Relaxed structures: Fm-3m CaF2(111) on Cmcm BaPdS2(010)

6 cells of CaF2(111) on 2 of BaPdS2(010), with [1-21] along [100]; the film is strained by +2.0% and −2.6% in the plane and +0.5% along its normal. The learned potential PET-MAD placed the film on the substrate, for up to three pairs of terminations. DFT then relaxed up to 6 Å on each side of the interface, with the rest of the substrate held and the rest of the film rigid, and the same atoms of each slab alone.

The strained slab of Fm-3m CaF2(111) alone (36 Ca and 72 F atoms), relaxed in r2SCAN+rVV10:
108
Lattice="0 6.7771 0 -11.2096 0 0 0 0 30.72" pbc="T T F"
F -8.842 2.787 6.704
F -5.106 2.787 6.704
F -1.369 2.787 6.704
F -10.71 6.176 6.704
F -6.974 6.176 6.704
F -3.237 6.176 6.703
Ca -10.711 1.667 7.509
Ca -6.974 1.667 7.508
Ca -3.238 1.667 7.508
Ca -8.842 5.056 7.509
Ca -5.106 5.056 7.509
Ca -1.369 5.056 7.508
F -8.842 0.524 8.305
F -5.106 0.523 8.305
F -1.37 0.524 8.305
F -10.711 3.912 8.305
F -6.974 3.913 8.304
F -3.237 3.913 8.305
F -10.711 1.707 9.845
F -6.975 1.707 9.844
F -3.239 1.707 9.844
F -8.843 5.095 9.845
F -5.107 5.095 9.845
F -1.37 5.095 9.845
Ca -8.844 0.569 10.64
Ca -5.107 0.569 10.64
Ca -1.371 0.569 10.64
Ca -10.712 3.957 10.64
Ca -6.975 3.957 10.64
Ca -3.239 3.957 10.64
F -8.844 2.818 11.432
F -5.107 2.818 11.432
F -1.371 2.818 11.432
F -10.712 6.207 11.432
F -6.976 6.207 11.432
F -3.239 6.207 11.432
F -8.845 0.611 12.991
F -5.108 0.611 12.991
F -1.371 0.611 12.991
F -10.713 3.999 12.991
F -6.976 3.999 12.991
F -3.24 3.999 12.991
Ca -8.845 2.855 13.785
Ca -5.108 2.855 13.785
Ca -1.372 2.855 13.785
Ca -10.713 6.244 13.785
Ca -6.976 6.244 13.785
Ca -3.24 6.244 13.785
F -10.713 1.711 14.579
F -6.976 1.711 14.579
F -3.24 1.711 14.579
F -8.844 5.1 14.579
F -5.108 5.1 14.579
F -1.371 5.1 14.579
F -8.845 2.87 16.141
F -5.108 2.87 16.141
F -1.371 2.87 16.141
F -10.713 6.258 16.141
F -6.976 6.258 16.141
F -3.24 6.258 16.141
Ca -10.713 1.726 16.935
Ca -6.976 1.726 16.935
Ca -3.24 1.726 16.935
Ca -8.845 5.114 16.935
Ca -5.108 5.114 16.935
Ca -1.372 5.114 16.935
F -8.844 0.582 17.729
F -5.108 0.582 17.729
F -1.371 0.582 17.729
F -10.713 3.97 17.729
F -6.976 3.97 17.729
F -3.24 3.97 17.729
F -10.713 1.756 19.294
F -6.976 1.756 19.294
F -3.24 1.756 19.294
F -8.845 5.145 19.294
F -5.108 5.145 19.294
F -1.372 5.145 19.294
Ca -8.847 0.618 20.093
Ca -5.111 0.618 20.093
Ca -1.374 0.618 20.093
Ca -10.716 4.007 20.093
Ca -6.979 4.007 20.093
Ca -3.243 4.007 20.093
F -8.845 2.868 20.884
F -5.108 2.868 20.884
F -1.372 2.868 20.884
F -10.713 6.257 20.884
F -6.976 6.257 20.884
F -3.24 6.257 20.884
F -8.84 0.665 22.425
F -5.103 0.665 22.425
F -1.367 0.665 22.425
F -10.708 4.054 22.425
F -6.972 4.054 22.425
F -3.235 4.054 22.425
Ca -8.842 2.91 23.223
Ca -5.106 2.91 23.223
Ca -1.369 2.91 23.223
Ca -10.71 6.299 23.223
Ca -6.974 6.299 23.223
Ca -3.237 6.299 23.223
F -10.709 1.794 24.042
F -6.972 1.794 24.042
F -3.236 1.794 24.042
F -8.841 5.183 24.042
F -5.104 5.183 24.042
F -1.368 5.183 24.042
